Relaxed structures: amorphous Sn29In28Zn26Zr17 oxide

A learned potential made each cell by melting and quenching, and DFT then relaxed it at 0 K.

A cell of the glass, with its volume free (In10O61Sn11Zn10Zr7), relaxed in r2SCAN+rVV10:
99
Lattice="10.7798 0 0 0 10.7798 0 0 0 10.7798" pbc="T T T"
O 1.78 10.028 0.177
O 1.963 4.746 0.45
O 7.06 8.2 0.508
O 10.22 1.698 0.569
O 4.998 2.965 0.573
O 4.194 6.951 0.565
O 7.65 3.289 0.69
O 2.25 1.846 0.92
Zn 8.969 0.098 1.049
O 7.112 0.484 1.013
Sn 0.223 8.688 1.08
O 4.778 9.519 1.271
O 9.559 7.25 1.53
In 3.321 0.12 1.605
Zr 2.558 6.374 1.554
Zr 6.159 4.265 1.708
O 7.249 5.965 1.995
In 5.618 7.691 2.026
O 4.253 4.916 2.27
O 10.342 10.181 2.294
O 1.685 8.142 2.368
In 0.385 1.408 2.568
Zn 6.593 1.233 2.814
O 4.607 0.895 3.178
O 2.048 0.141 3.297
O 9.241 1.696 3.299
O 6.794 3.243 3.299
O 1.872 5.604 3.328
Sn 8.712 6.804 3.364
O 9.577 4.863 3.511
O 7.013 8.052 3.632
O 1.461 2.754 3.734
O 4.43 7.081 3.718
In 1.02 9.13 4.104
Sn 3.62 5.157 4.234
O 9.835 8.225 4.248
O 7.185 0.154 4.323
Sn 8.61 3.238 4.301
Sn 2.969 1.619 4.483
O 4.109 3.225 4.625
In 0.607 4.512 4.59
Zn 5.427 10.512 4.794
In 8.938 10.087 4.91
O 7.796 6.054 5.114
Sn 5.974 7.042 5.125
O 0.156 10.686 5.204
O 2.058 8.075 5.559
O 3.8 0.277 5.724
Zn 5.628 3.528 5.747
O 5.047 5.37 5.652
O 7.425 2.892 5.849
O 10.199 3.17 5.754
O 2.267 5.076 5.872
O 5.256 8.773 5.878
O 10.326 6.046 6.285
Zn 3.357 9.161 6.383
O 2.276 2.094 6.562
O 8.441 8.693 6.715
O 8.951 0.531 6.83
In 0.21 1.321 6.775
Sn 8.502 6.517 7.042
Zr 1.395 6.733 6.963
O 5.945 0.144 7.084
Sn 7.344 1.536 7.316
O 6.485 6.955 7.261
Zn 10.165 4.147 7.507
O 5.499 2.698 7.579
Zn 2.584 3.882 7.586
Sn 6.493 9.004 7.56
Zr 3.994 1.065 7.809
O 8.318 4.724 7.941
O 0.371 8.111 8.103
O 3.102 10.103 8.074
O 1.056 5.003 8.227
O 2.996 7.193 8.21
O 0.336 10.691 8.406
Sn 9.549 9.352 8.511
O 10.483 2.547 8.693
Zn 6.504 4.146 8.65
O 3.952 4.521 9.034
O 8.734 7.379 8.963
O 7.632 10.022 8.971
O 2.669 2.16 9.084
O 7.65 2.342 9.103
O 5.288 8.557 9.107
In 4.689 6.509 9.311
In 2.067 8.783 9.271
O 5.037 0.639 9.662
In 1.007 1.08 9.998
Zn 0.657 5.599 9.982
O 6.475 5.496 10.117
Zr 9.231 3.14 10.257
Zn 6.357 1.884 10.526
O 9.668 5.059 10.541
O 9.769 9.539 10.527
Zr 6.081 9.853 10.543
Sn 3.234 3.354 10.618
Zr 8.179 6.584 10.746
O 1.285 7.296 10.735

A cell of the glass, with its volume free (In12O62Sn11Zn10Zr6), relaxed in r2SCAN+rVV10:
101
Lattice="10.8765 0 0 0 10.8765 0 0 0 10.8765" pbc="T T T"
Zn 3.808 1.227 0.01
O 1.715 7.055 0.189
O 9.858 5.823 0.281
O 7.442 7.424 0.41
O 6.359 4.997 0.564
O 5.342 2.421 0.683
O 8.247 2.703 0.708
O 4.429 7.665 1.008
O 5.732 10.124 1.049
O 10.498 1.276 1.157
O 2.409 1.869 1.22
O 1.707 4.583 1.248
Zn 8.135 5.603 1.272
Zr 10.604 7.403 1.292
Sn 7.563 9.254 1.313
O 1.14 9.3 1.445
Zr 2.981 6.345 1.764
O 9.413 8.904 1.898
Sn 1.243 0.425 1.955
Zn 8.936 1.869 2.344
In 5.711 3.58 2.481
O 4.008 4.805 2.549
Sn 4.704 9.214 2.461
O 7.907 0.031 2.735
Zr 2.52 3.288 2.778
O 9.298 6.468 2.788
O 1.2 6.99 2.751
O 6.564 8.24 2.924
O 2.991 10.373 2.865
O 7.067 5.062 3.313
O 3.59 7.808 3.462
O 4.193 2.442 3.638
Zn 9.341 9.823 3.607
O 0.292 10.454 3.64
O 7 2.403 3.651
Zr 1.62 8.802 3.716
O 1.652 1.674 3.853
O 9.652 2.828 3.945
O 1.553 4.618 3.921
Sn 7.601 6.915 4.125
O 5.254 10.363 4.182
In 10.739 5.84 4.292
Sn 6.961 0.549 4.476
In 3.491 0.718 4.62
Zr 7.984 3.806 4.888
O 0.256 7.918 4.915
O 8.47 8.607 4.938
In 10.775 1.355 5.047
O 8.823 5.672 5.233
O 8.828 0.436 5.314
O 2.683 9.47 5.411
Zn 2.414 4.876 5.594
In 4.398 8.205 5.56
O 6.255 7.138 5.76
O 6.509 4.34 6.197
O 0.548 5.29 6.243
O 6.528 1.266 6.304
O 3.389 6.53 6.323
Sn 9.928 8.81 6.311
O 0.126 10.484 6.45
O 9.01 3.209 6.639
O 0.841 2.316 6.707
O 3.489 3.869 6.758
Zn 4.885 5.211 6.827
O 3.384 0.708 6.853
O 5.505 9.438 6.866
Zn 8.333 1.327 7.123
In 1.924 10.07 7.373
Zn 5.311 0.413 7.494
Zr 10.778 3.918 7.498
Zn 1.85 6.921 7.53
Sn 6.891 8.168 7.528
O 0.009 7.741 7.657
O 8.507 9.422 7.698
In 2.633 2.378 7.801
In 7.541 4.566 7.99
O 8.072 6.665 8.114
O 2.632 8.478 8.522
O 1.121 5.516 8.718
O 5.635 5.459 8.799
O 9.024 1.314 8.937
O 6.65 2.962 9.027
O 9.398 4.421 8.969
In 9.929 6.585 9.174
O 5.736 8.212 9.214
O 0.898 10.56 9.249
O 0.84 3.044 9.35
O 5.28 0.623 9.398
In 9.69 10.213 9.379
O 3.422 3.038 9.62
Zn 4.907 9.703 10.031
Sn 5.236 3.866 10.096
Sn 2.018 4.562 10.191
O 10.457 8.4 10.256
Sn 1.727 8.972 10.296
In 7.059 1.36 10.377
In 9.945 2.634 10.4
Sn 5.687 6.738 10.547
O 8.018 10.38 10.61
O 3.845 5.418 10.694
O 3.231 10.204 10.813

A cell of the glass, with its volume free (In10O61Sn11Zn10Zr7), relaxed in r2SCAN+rVV10:
99
Lattice="10.8054 0 0 0 10.8054 0 0 0 10.8054" pbc="T T T"
O 3.124 6.874 0.218
In 7.854 7.921 0.454
Sn 5.14 0.061 0.72
Zr 8.752 2.816 0.714
In 0.741 0.358 0.774
Sn 10.382 5.605 0.793
O 7.184 10.439 0.785
O 4.595 4.589 1.053
Zn 2.633 8.681 1.062
O 6.172 6.882 1.304
O 4.667 9.007 1.264
O 5.368 1.915 1.432
O 1.308 4.781 1.407
O 3.174 0.288 1.466
O 7.107 3.933 1.488
Zn 3.003 5.512 1.649
O 9.643 4.156 2.103
O 10.318 10.053 2.164
O 1.111 1.681 2.342
O 8.535 1.68 2.359
O 10.068 6.801 2.354
Sn 8.402 10.48 2.445
Sn 5.923 5.32 2.463
O 7.941 8.542 2.543
Zn 5.986 8.396 2.619
O 1.97 8.399 2.938
In 0.71 3.552 3.001
Sn 3.018 1.465 3.071
In 6.56 2.132 3.28
O 4.04 6.142 3.25
O 2.803 3.489 3.446
In 10.676 8.471 3.532
O 6.988 0.134 3.746
In 9.212 5.496 3.845
O 5.522 3.894 3.876
O 7.139 6.118 3.988
O 4.723 1.278 4.165
Sn 3.218 7.844 4.362
O 5.164 8.445 4.373
O 8.332 3.621 4.689
O 0.052 4.215 4.841
Sn 3.658 4.689 4.801
O 2.238 1.002 4.855
O 10.047 7.066 5.029
O 10.579 10.042 5.051
O 2.319 6.206 5.216
Zn 6.044 10.161 5.193
Zn 6.747 4.319 5.439
Zr 6.63 7.248 5.784
O 7.639 8.935 5.761
O 5.057 5.72 5.856
O 2.577 9.02 5.886
In 4.116 1.652 6.166
Sn 9.624 3.019 6.16
Zr 1.33 10.738 6.241
O 8.366 1.297 6.3
In 0.488 6.122 6.364
O 3.517 3.645 6.503
In 9.071 10.15 6.566
O 6.014 2.974 6.72
O 5.603 0.258 6.863
O 0.204 1.801 7.001
O 7.251 5.676 7.026
O 5.336 8.165 7.024
O 10.265 4.652 7.371
Zn 3.358 7.926 7.461
O 2.771 0.796 7.574
Zr 5.268 4.752 7.789
O 0.052 9.835 7.765
Zr 7.076 1.735 7.944
O 1.555 7.136 7.929
O 8.529 3.167 7.969
O 9.482 7.098 8.132
O 7.677 10.524 8.342
Sn 5.693 9.609 8.427
O 4.008 6.093 8.553
Zr 8.622 5.307 8.678
Zn 2.974 2.418 8.917
In 0.156 2.64 8.98
O 3.8 9.04 9.015
O 4.701 3.128 9.079
O 1.82 4.024 9.073
Zr 10.717 8.328 9.137
Zn 2.597 10.514 9.269
O 6.609 4.793 9.372
Sn 2.231 5.9 9.447
O 5.206 0.439 9.586
O 6.437 8.23 9.696
O 1.658 1.387 9.918
O 7.314 2.232 10.107
Zn 8.47 10.75 10.09
O 9.889 4.023 10.183
O 0.573 6.677 10.27
O 9.367 9.051 10.381
Zn 4.895 7.448 10.526
O 1.399 9.439 10.526
O 9.829 1.284 10.587
O 8.679 6.133 10.631
Sn 5.759 3.412 10.763

A cell of the glass, with its volume free (In10O59Sn11Zn10Zr6), relaxed in r2SCAN+rVV10:
96
Lattice="10.7206 0 0 0 10.7206 0 0 0 10.7206" pbc="T T T"
Zr 0.601 4.977 0.218
Sn 8.086 3.469 0.397
O 7.592 7.539 0.401
O 2.728 1.057 0.558
O 5.327 8.936 0.615
O 4.812 6.175 0.654
Sn 4.443 0.001 1.027
In 3.357 7.545 1.006
O 9.095 5.283 1.082
In 8.946 10.575 1.053
O 9.167 1.954 1.238
O 1.624 6.384 1.267
O 3.676 3.586 1.438
Sn 1.313 10.527 1.366
O 6.61 3.499 1.691
O 2.929 9.443 1.752
O 0.719 4.012 1.966
Sn 5.159 4.839 2.143
Sn 6.722 8.157 2.249
O 10.443 9.722 2.319
O 7.285 10.128 2.284
O 6.648 6.151 2.644
O 4.549 1.001 2.721
O 1.343 1.166 2.837
Zn 3.077 2.29 2.891
In 10.326 2.533 2.86
O 3.727 6.285 2.93
Sn 8.664 5.798 3.022
O 8.558 7.792 3.14
Zr 1.803 5.453 3.2
O 8.786 3.853 3.523
O 5.292 8.779 3.515
O 10.626 6.145 3.661
In 6.02 0.12 3.85
O 2.309 3.669 4.048
In 10.389 8.259 4.049
O 5.275 3.956 4.061
Zn 3.672 7.836 4.405
O 1.737 8.756 4.36
O 7.432 1.539 4.513
In 1.146 0 4.681
Sn 7.146 3.534 4.669
O 10.512 1.919 4.808
O 7.714 5.6 5.035
O 2.497 6.077 5.102
Zn 3.915 4.648 5.376
O 9.944 9.987 5.407
O 2.476 1.287 5.471
O 5.077 0.121 5.703
In 1.282 3.024 5.849
In 8.963 1.27 6.045
O 7.523 8.325 6.105
O 10.161 7.288 6.158
O 4.743 7.735 6.159
Zn 9.277 5.448 6.264
Zn 1.181 6.448 6.426
O 8.044 3.233 6.522
Sn 6.494 6.67 6.488
Zn 6.326 9.747 6.547
O 5.543 4.924 6.64
O 3.138 3.453 6.758
O 0.202 4.572 6.801
Zr 3.851 1.244 6.923
Sn 9.287 8.913 7.093
O 8.044 10.648 7.343
O 2.903 10.071 7.409
O 0.012 1.693 7.462
O 5.665 2.079 7.536
O 7.932 5.681 7.741
O 2.47 6.667 7.905
Zr 3.778 8.378 7.931
Zr 6.64 3.824 8.068
O 0.288 9.223 8.08
Zn 10.188 3.317 8.234
Zn 2.92 4.754 8.181
O 5.501 9.77 8.432
In 1.15 0.313 8.63
O 5.627 7.229 8.589
O 2.829 1.591 8.707
O 8.389 8.076 8.726
In 6.671 0.849 8.933
O 4.633 4.007 9.118
Zn 1.148 7.849 9.146
O 7.779 2.523 9.326
Zn 5.278 5.711 9.693
Zr 8.643 6.279 9.74
Sn 6.661 8.658 9.724
O 1.974 4.029 9.807
O 9.69 4.197 9.776
O 10.628 6.614 9.805
O 2.891 8.427 9.825
O 7.069 4.877 9.927
O 7.658 10.313 10.218
Sn 3.546 2.696 10.295
O 5.178 1.34 10.44
O 0.162 10.712 10.5

A cell of the glass, with its volume free (In12O62Sn11Zn10Zr6), relaxed in r2SCAN+rVV10:
101
Lattice="10.9229 0 0 0 10.9229 0 0 0 10.9229" pbc="T T T"
Zn 1.087 9.02 0.038
O 4.635 8.155 0.143
In 8.838 9.843 0.075
O 5.131 2.776 0.217
Zn 3.508 1.536 0.475
O 3.66 5.163 0.609
O 9.97 1.849 0.739
O 7.381 8.514 0.754
Sn 3.139 7.136 0.974
Zn 5.497 4.468 1.127
In 5.762 9.819 1.142
O 7.053 0.634 1.209
O 6.837 5.767 1.174
Zn 7.973 4.012 1.341
O 10.721 7.218 1.447
Sn 0.361 3.122 1.528
O 9.719 4.746 1.562
O 2.182 8.889 1.619
O 2.286 2.512 1.694
O 9.83 10.257 1.813
O 4.396 0.419 1.998
In 8.894 1.118 2.464
Zn 7.032 7.201 2.491
In 3.099 4.233 2.665
O 1.079 4.664 2.717
O 7.691 2.8 2.825
O 3.461 6.475 2.802
O 5.124 3.656 2.864
O 5.562 8.678 2.931
In 5.967 1.587 3.022
In 3.049 10.167 2.997
Sn 10.422 5.861 3.089
In 10.425 8.794 3.061
O 10.662 2.175 3.285
O 8.848 7.27 3.401
O 7.321 10.92 3.908
O 0.615 7.286 4.006
O 6.618 6.002 4.203
O 1.948 0.317 4.329
O 2.684 8.757 4.545
O 10.23 10.294 4.596
O 3.65 4.802 4.693
Sn 3.248 6.849 4.741
Sn 5.756 4.276 4.775
O 9.555 5.06 4.79
Zr 5.8 9.293 4.806
Zr 0.326 1.262 4.969
O 5.515 2.275 4.99
O 4.412 10.755 5.017
Sn 8.182 6.657 5.324
O 7.588 8.636 5.403
Sn 8.47 10.57 5.61
O 9.242 1.536 5.679
O 4.833 7.712 5.704
O 7.455 3.822 5.904
Zn 0.499 7.562 5.902
Sn 9.436 3.502 6.083
Zr 2.615 10.126 6.093
O 0.477 3.006 6.212
O 2.045 6.262 6.232
O 9.677 7.308 6.428
Zn 3.227 4.233 6.528
Sn 5.086 1.245 6.649
O 6.603 10.765 6.593
O 3.327 2.262 6.714
O 5.186 4.801 6.726
O 1.153 0.396 6.776
O 7.395 6.224 7.237
O 1.447 8.698 7.217
Zn 5.46 6.917 7.438
O 9.17 9.961 7.377
O 4.036 10.552 7.541
Sn 6.861 4.257 7.849
In 1.68 2.213 8.05
O 8.918 3.807 8.033
O 6.042 2.314 8.21
Zn 9.188 6.835 8.165
Zn 7.41 9.807 8.224
O 2.557 4.678 8.325
Sn 1.994 6.67 8.27
In 0.117 10.198 8.31
O 3.791 7.467 8.423
O 0.114 6.264 8.652
O 6.22 8.407 8.777
O 0.01 1.338 8.892
Zr 4.089 9.391 9.238
O 5.8 5.171 9.35
O 7.964 0.192 9.617
O 2.234 9.862 9.639
O 2.967 2.195 9.664
In 9.686 2.689 9.739
In 3.943 4.029 9.721
O 10.403 9.041 9.942
O 8.737 6.446 9.978
Zr 6.534 1.548 10.204
In 6.699 6.958 10.315
O 5.114 10.858 10.258
O 7.769 3.14 10.468
O 0.278 4.069 10.549
O 1.731 6.978 10.458
Zr 10.596 6.052 10.696

A cell of the glass, with its volume free (In10O61Sn11Zn10Zr7), relaxed in r2SCAN+rVV10:
99
Lattice="10.8888 0 0 0 10.8888 0 0 0 10.8888" pbc="T T T"
O 7.217 6.884 0.334
Zr 2.122 9.196 0.347
Zn 0.749 1.205 0.496
O 7.747 1.706 0.937
O 0.135 5.175 1.219
Zn 10.609 7.167 1.205
O 3.091 10.764 1.249
In 6.745 3.549 1.309
O 8.642 4.286 1.263
O 1.868 2.39 1.594
Zr 2.067 4.432 1.595
O 8.329 8.927 1.65
In 4.038 1.767 1.767
O 3.297 8.293 1.777
O 5.706 0.168 2.016
O 10.764 0.528 2.242
O 3.996 3.948 2.208
O 0.626 8.588 2.176
Zn 9.048 1.425 2.305
Sn 7.324 7.206 2.28
O 9.232 6.796 2.806
Zr 4.22 9.814 2.75
O 5.901 2.597 3.042
In 9.615 4.756 3.026
O 6.723 5.349 3.104
O 2.211 5.745 3.131
O 5.744 8.107 3.056
In 9.824 9.513 3.094
Zn 2.04 7.658 3.264
In 1.403 1.366 3.449
O 8.319 0.059 3.617
O 3.371 0.818 3.622
O 8.92 2.781 3.707
O 0.605 3.676 3.815
Sn 5.01 4.352 3.862
Zr 6.622 0.853 4.062
O 3.372 8.65 4.503
O 5.555 10.163 4.64
Sn 1.667 5.015 4.981
O 0.131 1.106 5.073
O 9.329 4.981 5.141
Sn 5.397 8.181 5.072
O 3.407 4.031 5.16
O 5.017 6.163 5.177
O 10.089 9.116 5.193
O 1.442 6.973 5.274
Zr 10.03 2.893 5.37
O 6.166 3.834 5.45
In 7.371 5.579 5.379
O 7.35 7.695 5.533
O 6.854 1.416 6.013
Sn 2.53 8.297 6.376
O 0.692 3.963 6.46
Sn 10.796 10.524 6.472
O 1.889 10.137 6.748
In 4.575 4.791 6.855
O 4.528 8.423 6.924
Zr 8.762 8.386 6.906
O 8.936 3.093 7.046
O 8.746 10.45 7.112
Zn 6.995 0.136 7.444
Sn 6.954 2.976 7.358
O 9.711 6.714 7.431
O 6.682 5.13 7.468
Zn 9.588 4.85 7.63
O 0.124 1.145 7.803
O 2.033 7.178 7.924
O 5.063 2.942 7.967
O 10.572 9.015 7.974
O 3.103 4.68 8.219
In 1.45 3.382 8.39
O 7.351 8.185 8.537
O 5.506 10.715 8.534
Zn 4.303 1.284 8.687
Zn 1.787 10.839 8.711
O 7.439 1.675 8.882
Sn 0.25 7.256 8.851
O 2.52 1.756 9.027
Sn 5.061 8.78 8.96
In 9.452 1.052 9.125
O 0.229 5.044 9.082
O 8.448 4.652 9.295
O 4.832 6.836 9.26
In 6.705 5.836 9.489
Zn 2.974 6.248 9.527
O 3.218 9.435 9.497
Zn 4.256 3.659 9.849
O 10.588 2.52 10.247
O 8.414 10.534 10.2
O 9.736 7.432 10.339
O 0.747 10.494 10.371
O 1.49 7.329 10.501
Sn 8.076 8.603 10.499
Sn 9.875 4.375 10.601
O 4.926 1.817 10.714
O 5.781 4.437 10.679
O 2.729 4.611 10.693
O 6.079 9.336 10.693
Zr 6.511 0.486 10.826
